Relaxed structures from a DFT study of Al(C2H5)I2 adsorbed on Al-terminated γ-TiAl(110)

They can include metastable forms and reference structures, such as a clean host or a free molecule. Learned potentials proposed many of the starting structures, and made any amorphous part.

A slab (Al49C2H5I2Ti36), relaxed in rev-vdW-DF2 with the first 48 atoms held:
94
Lattice="12.1905 0 0 -4.0635 11.2331 0 0 0 27.5" pbc="T T F"
Al 0 1.404 6
Al 4.064 1.404 6
Al 8.127 1.404 6
Al 0 4.212 6
Al 4.064 4.212 6
Al 8.127 4.212 6
Al 0 7.021 6
Al 4.064 7.021 6
Al 8.127 7.021 6
Al 0 9.829 6
Al 4.064 9.829 6
Al 8.127 9.829 6
Ti 2.032 0 7.404
Ti 6.095 0 7.404
Ti 10.159 0 7.404
Ti 2.032 2.808 7.404
Ti 6.095 2.808 7.404
Ti 10.159 2.808 7.404
Ti -2.032 5.617 7.404
Ti 2.032 5.617 7.404
Ti 6.095 5.617 7.404
Ti -2.032 8.425 7.404
Ti 2.032 8.425 7.404
Ti 6.095 8.425 7.404
Al 0 1.404 8.808
Al 4.064 1.404 8.808
Al 8.127 1.404 8.808
Al 0 4.212 8.808
Al 4.064 4.212 8.808
Al 8.127 4.212 8.808
Al 0 7.021 8.808
Al 4.064 7.021 8.808
Al 8.127 7.021 8.808
Al 0 9.829 8.808
Al 4.064 9.829 8.808
Al 8.127 9.829 8.808
Ti 2.032 0 10.212
Ti 6.095 0 10.212
Ti 10.159 0 10.212
Ti 2.032 2.808 10.212
Ti 6.095 2.808 10.212
Ti 10.159 2.808 10.212
Ti -2.032 5.617 10.212
Ti 2.032 5.617 10.212
Ti 6.095 5.617 10.212
Ti -2.032 8.425 10.212
Ti 2.032 8.425 10.212
Ti 6.095 8.425 10.212
Al -0.005 1.418 11.613
Al 4.074 1.388 11.643
Al 8.128 1.401 11.632
Al 0.004 4.225 11.629
Al 4.064 4.205 11.631
Al 8.125 4.21 11.627
Al 0.004 7.036 11.641
Al 4.062 7.015 11.641
Al 8.123 7.008 11.626
Al 0.001 9.843 11.644
Al 4.065 9.825 11.632
Al 8.119 9.819 11.612
Ti 10.194 0.006 13
Ti 1.999 2.804 13.023
Ti 10.161 2.823 13.034
Ti -2.027 5.623 13.039
Ti 6.087 5.591 13.044
Ti -2.072 8.423 13.038
Ti 6.118 8.408 13.029
Ti -2.122 11.231 13.032
Ti 6.136 2.776 13.063
Ti 2.035 5.635 13.056
Ti 2.039 8.452 13.067
Ti 2.091 11.229 13.121
Al -0.089 9.819 14.324
Al 3.987 1.332 14.41
Al -0.024 1.419 14.372
Al 0.007 4.222 14.368
Al 4.058 4.238 14.435
Al 8.13 4.223 14.357
Al -0.012 7.039 14.367
Al 4.085 7.028 14.367
Al 8.116 7.005 14.359
Al 4.174 9.807 14.352
Al 8.1 9.822 14.366
Al 8.259 1.413 14.511
Al 2.072 11.111 15.766
I 4.009 2.768 16.831
H 2.114 8.232 17.048
I 8.214 1.278 17.238
H 0.254 9.972 17.2
C 1.31 10.245 17.394
C 2.099 9.005 17.835
H 3.146 9.255 18.071
H 1.283 10.999 18.198
H 1.663 8.544 18.736

A slab (Al49C2H5I2Ti36), relaxed in rev-vdW-DF2 with the first 48 atoms held:
94
Lattice="12.1905 0 0 -4.0635 11.2331 0 0 0 27.5" pbc="T T F"
Al 0 1.404 6
Al 4.064 1.404 6
Al 8.127 1.404 6
Al 0 4.212 6
Al 4.064 4.212 6
Al 8.127 4.212 6
Al 0 7.021 6
Al 4.064 7.021 6
Al 8.127 7.021 6
Al 0 9.829 6
Al 4.064 9.829 6
Al 8.127 9.829 6
Ti 2.032 0 7.404
Ti 6.095 0 7.404
Ti 10.159 0 7.404
Ti 2.032 2.808 7.404
Ti 6.095 2.808 7.404
Ti 10.159 2.808 7.404
Ti -2.032 5.617 7.404
Ti 2.032 5.617 7.404
Ti 6.095 5.617 7.404
Ti -2.032 8.425 7.404
Ti 2.032 8.425 7.404
Ti 6.095 8.425 7.404
Al 0 1.404 8.808
Al 4.064 1.404 8.808
Al 8.127 1.404 8.808
Al 0 4.212 8.808
Al 4.064 4.212 8.808
Al 8.127 4.212 8.808
Al 0 7.021 8.808
Al 4.064 7.021 8.808
Al 8.127 7.021 8.808
Al 0 9.829 8.808
Al 4.064 9.829 8.808
Al 8.127 9.829 8.808
Ti 2.032 0 10.212
Ti 6.095 0 10.212
Ti 10.159 0 10.212
Ti 2.032 2.808 10.212
Ti 6.095 2.808 10.212
Ti 10.159 2.808 10.212
Ti -2.032 5.617 10.212
Ti 2.032 5.617 10.212
Ti 6.095 5.617 10.212
Ti -2.032 8.425 10.212
Ti 2.032 8.425 10.212
Ti 6.095 8.425 10.212
Al 0 1.412 11.631
Al 4.06 1.392 11.629
Al 8.129 1.407 11.627
Al -0.01 4.228 11.643
Al 4.069 4.198 11.613
Al 8.126 4.215 11.632
Al -0.001 7.007 11.644
Al 4.071 7.031 11.612
Al 8.126 7.025 11.632
Al -0.004 9.813 11.641
Al 4.067 9.842 11.626
Al 8.129 9.835 11.641
Ti 10.167 0.026 13.044
Ti 2.065 2.813 13.023
Ti 6.092 2.793 13.033
Ti 2.123 5.619 13.033
Ti 6.06 5.61 12.999
Ti 2.072 8.427 13.038
Ti 6.073 8.442 13.029
Ti 2.026 11.227 13.039
Ti 10.118 2.84 13.063
Ti 10.098 5.62 13.12
Ti -2.039 8.397 13.067
Ti -2.035 11.214 13.057
Al 0.089 7.03 14.325
Al 0.006 1.378 14.435
Al 4.057 1.394 14.368
Al 8.124 1.393 14.356
Al 4.088 4.198 14.372
Al 0.077 4.285 14.409
Al 4.091 7.027 14.366
Al 8.017 7.043 14.351
Al 0.011 9.81 14.367
Al 4.074 9.845 14.359
Al 8.106 9.821 14.366
Al 7.994 4.203 14.511
Al -2.073 5.738 15.764
I 0.054 2.85 16.831
H -2.117 8.617 17.046
I 8.037 4.335 17.237
H -0.26 6.876 17.206
C -1.316 6.604 17.395
C -2.109 7.843 17.832
H 9.033 7.593 18.057
H -1.294 5.848 18.198
H -1.681 8.303 18.737

A slab (Al49C2H5I2Ti36), relaxed in rev-vdW-DF2 with the first 48 atoms held:
94
Lattice="12.1905 0 0 -4.0635 11.2331 0 0 0 27.5" pbc="T T F"
Al 0 1.404 6
Al 4.064 1.404 6
Al 8.127 1.404 6
Al 0 4.212 6
Al 4.064 4.212 6
Al 8.127 4.212 6
Al 0 7.021 6
Al 4.064 7.021 6
Al 8.127 7.021 6
Al 0 9.829 6
Al 4.064 9.829 6
Al 8.127 9.829 6
Ti 2.032 0 7.404
Ti 6.095 0 7.404
Ti 10.159 0 7.404
Ti 2.032 2.808 7.404
Ti 6.095 2.808 7.404
Ti 10.159 2.808 7.404
Ti -2.032 5.617 7.404
Ti 2.032 5.617 7.404
Ti 6.095 5.617 7.404
Ti -2.032 8.425 7.404
Ti 2.032 8.425 7.404
Ti 6.095 8.425 7.404
Al 0 1.404 8.808
Al 4.064 1.404 8.808
Al 8.127 1.404 8.808
Al 0 4.212 8.808
Al 4.064 4.212 8.808
Al 8.127 4.212 8.808
Al 0 7.021 8.808
Al 4.064 7.021 8.808
Al 8.127 7.021 8.808
Al 0 9.829 8.808
Al 4.064 9.829 8.808
Al 8.127 9.829 8.808
Ti 2.032 0 10.212
Ti 6.095 0 10.212
Ti 10.159 0 10.212
Ti 2.032 2.808 10.212
Ti 6.095 2.808 10.212
Ti 10.159 2.808 10.212
Ti -2.032 5.617 10.212
Ti 2.032 5.617 10.212
Ti 6.095 5.617 10.212
Ti -2.032 8.425 10.212
Ti 2.032 8.425 10.212
Ti 6.095 8.425 10.212
Al 0.004 1.419 11.641
Al 4.062 1.398 11.641
Al 8.123 1.391 11.626
Al 0.001 4.226 11.643
Al 4.065 4.207 11.632
Al 8.119 4.202 11.612
Al 0.01 7.004 11.643
Al 4.065 7.017 11.632
Al 8.121 7.034 11.613
Al 0 9.821 11.631
Al 4.061 9.826 11.628
Al 8.13 9.841 11.629
Ti 10.164 0.005 13.038
Ti 6.117 2.79 13.029
Ti 10.118 2.805 13.037
Ti 6.13 5.622 12.999
Ti 10.068 5.614 13.032
Ti -2.065 8.419 13.023
Ti 6.098 8.439 13.034
Ti 2.023 11.207 13.044
Ti 2.035 0.018 13.057
Ti 2.039 2.835 13.067
Ti 2.093 5.612 13.121
Ti 2.073 8.392 13.063
Al -0.09 4.202 14.324
Al -0.012 1.422 14.366
Al 4.084 1.411 14.366
Al 8.116 1.387 14.358
Al 4.174 4.189 14.352
Al 8.1 4.205 14.366
Al -0.078 6.947 14.408
Al 8.102 7.035 14.372
Al 4.067 9.839 14.357
Al 8.134 9.838 14.368
Al -0.007 9.853 14.437
Al 4.195 7.029 14.511
Al 2.071 5.489 15.765
I -0.051 8.379 16.833
H 2.091 2.603 17.028
H 0.248 4.357 17.198
I 4.152 6.883 17.238
C 1.306 4.62 17.391
C 2.089 3.371 17.819
H 3.14 3.61 18.046
H 1.289 5.369 18.201
H 1.657 2.908 18.722

A slab (Al49C2H5I2Ti36), relaxed in rev-vdW-DF2 with the first 48 atoms held:
94
Lattice="12.1905 0 0 -4.0635 11.2331 0 0 0 27.5" pbc="T T F"
Al 0 1.404 6
Al 4.064 1.404 6
Al 8.127 1.404 6
Al 0 4.212 6
Al 4.064 4.212 6
Al 8.127 4.212 6
Al 0 7.021 6
Al 4.064 7.021 6
Al 8.127 7.021 6
Al 0 9.829 6
Al 4.064 9.829 6
Al 8.127 9.829 6
Ti 2.032 0 7.404
Ti 6.095 0 7.404
Ti 10.159 0 7.404
Ti 2.032 2.808 7.404
Ti 6.095 2.808 7.404
Ti 10.159 2.808 7.404
Ti -2.032 5.617 7.404
Ti 2.032 5.617 7.404
Ti 6.095 5.617 7.404
Ti -2.032 8.425 7.404
Ti 2.032 8.425 7.404
Ti 6.095 8.425 7.404
Al 0 1.404 8.808
Al 4.064 1.404 8.808
Al 8.127 1.404 8.808
Al 0 4.212 8.808
Al 4.064 4.212 8.808
Al 8.127 4.212 8.808
Al 0 7.021 8.808
Al 4.064 7.021 8.808
Al 8.127 7.021 8.808
Al 0 9.829 8.808
Al 4.064 9.829 8.808
Al 8.127 9.829 8.808
Ti 2.032 0 10.212
Ti 6.095 0 10.212
Ti 10.159 0 10.212
Ti 2.032 2.808 10.212
Ti 6.095 2.808 10.212
Ti 10.159 2.808 10.212
Ti -2.032 5.617 10.212
Ti 2.032 5.617 10.212
Ti 6.095 5.617 10.212
Ti -2.032 8.425 10.212
Ti 2.032 8.425 10.212
Ti 6.095 8.425 10.212
Al 8.128 1.417 11.624
Al 0.004 4.212 11.628
Al 4.058 4.207 11.631
Al 8.13 4.217 11.634
Al 0.002 7.024 11.635
Al 4.061 7.012 11.629
Al 8.128 7.024 11.636
Al -0.006 9.837 11.638
Al 4.063 9.823 11.62
Al 8.133 9.837 11.638
Al 0.01 1.392 11.652
Al 4.051 1.393 11.653
Ti 6.14 0.006 13.023
Ti 10.114 0.004 13.025
Ti 6.091 2.81 13.047
Ti 10.17 2.811 13.043
Ti -2.026 5.629 13.046
Ti 2.029 5.599 13.039
Ti 6.093 5.613 13.041
Ti -2.029 8.437 13.045
Ti 2.05 8.421 13.037
Ti 6.073 8.419 13.038
Ti 2.027 2.787 13.079
Ti 2.031 0.003 13.178
Al 0.063 9.814 14.338
Al 8.064 9.811 14.334
Al 8.13 1.418 14.38
Al -0.002 4.226 14.357
Al 4.063 4.219 14.355
Al 8.132 4.213 14.364
Al 0.014 7.03 14.359
Al 4.06 7.011 14.359
Al 8.116 7.025 14.359
Al 4.061 9.829 14.37
Al -0.093 1.401 14.523
Al 4.151 1.403 14.518
Al -2.042 11.206 15.954
H -1.611 8.891 16.903
H -3.292 9.362 17.119
I 4.124 1.438 17.242
I -0.037 1.624 17.226
C -2.251 9.715 17.274
C -2.004 9.966 18.76
H -0.954 10.229 18.954
H -2.624 10.793 19.14
H -2.239 9.076 19.365

A slab (Al49C2H5I2Ti36), relaxed in rev-vdW-DF2 with the first 48 atoms held:
94
Lattice="12.1905 0 0 -4.0635 11.2331 0 0 0 27.5" pbc="T T F"
Al 0 1.404 6
Al 4.064 1.404 6
Al 8.127 1.404 6
Al 0 4.212 6
Al 4.064 4.212 6
Al 8.127 4.212 6
Al 0 7.021 6
Al 4.064 7.021 6
Al 8.127 7.021 6
Al 0 9.829 6
Al 4.064 9.829 6
Al 8.127 9.829 6
Ti 2.032 0 7.404
Ti 6.095 0 7.404
Ti 10.159 0 7.404
Ti 2.032 2.808 7.404
Ti 6.095 2.808 7.404
Ti 10.159 2.808 7.404
Ti -2.032 5.617 7.404
Ti 2.032 5.617 7.404
Ti 6.095 5.617 7.404
Ti -2.032 8.425 7.404
Ti 2.032 8.425 7.404
Ti 6.095 8.425 7.404
Al 0 1.404 8.808
Al 4.064 1.404 8.808
Al 8.127 1.404 8.808
Al 0 4.212 8.808
Al 4.064 4.212 8.808
Al 8.127 4.212 8.808
Al 0 7.021 8.808
Al 4.064 7.021 8.808
Al 8.127 7.021 8.808
Al 0 9.829 8.808
Al 4.064 9.829 8.808
Al 8.127 9.829 8.808
Ti 2.032 0 10.212
Ti 6.095 0 10.212
Ti 10.159 0 10.212
Ti 2.032 2.808 10.212
Ti 6.095 2.808 10.212
Ti 10.159 2.808 10.212
Ti -2.032 5.617 10.212
Ti 2.032 5.617 10.212
Ti 6.095 5.617 10.212
Ti -2.032 8.425 10.212
Ti 2.032 8.425 10.212
Ti 6.095 8.425 10.212
Al 0.004 1.409 11.638
Al 4.065 1.418 11.637
Al 8.124 1.383 11.629
Al 0.001 4.206 11.635
Al 4.062 4.23 11.644
Al 8.134 4.201 11.61
Al -0.003 7.015 11.631
Al 4.051 7.005 11.647
Al 8.137 7.036 11.61
Al 0.002 9.835 11.627
Al 4.055 9.811 11.631
Al 8.132 9.842 11.627
Ti 2.043 0.03 13.047
Ti 6.132 2.808 13.025
Ti 10.128 2.791 13.03
Ti 6.193 5.618 13.03
Ti 10.122 5.618 12.995
Ti -2.027 8.447 13.024
Ti 6.141 8.416 13.025
Ti 2.034 11.213 13.042
Ti 6.081 11.22 13.042
Ti 2.038 2.835 13.078
Ti 1.965 5.614 13.132
Ti 1.97 8.39 13.068
Al 4.165 4.207 14.324
Al -0.025 1.405 14.36
Al 4.093 1.421 14.357
Al 8.123 1.392 14.363
Al -0.112 4.182 14.356
Al 8.148 4.208 14.366
Al 4.143 6.952 14.41
Al 8.165 7.037 14.373
Al 4.061 9.844 14.425
Al 8.132 9.84 14.363
Al -0.003 9.85 14.363
Al -0.144 7.03 14.52
Al 1.979 5.511 15.772
I 4.106 8.409 16.828
H 4.127 3.354 17.005
I -0.244 6.966 17.212
H 4.8 4.975 17.296
C 2.62 4.862 17.547
C 4.026 4.261 17.627
H 1.864 4.129 17.883
H 2.531 5.72 18.232
H 4.284 3.962 18.656
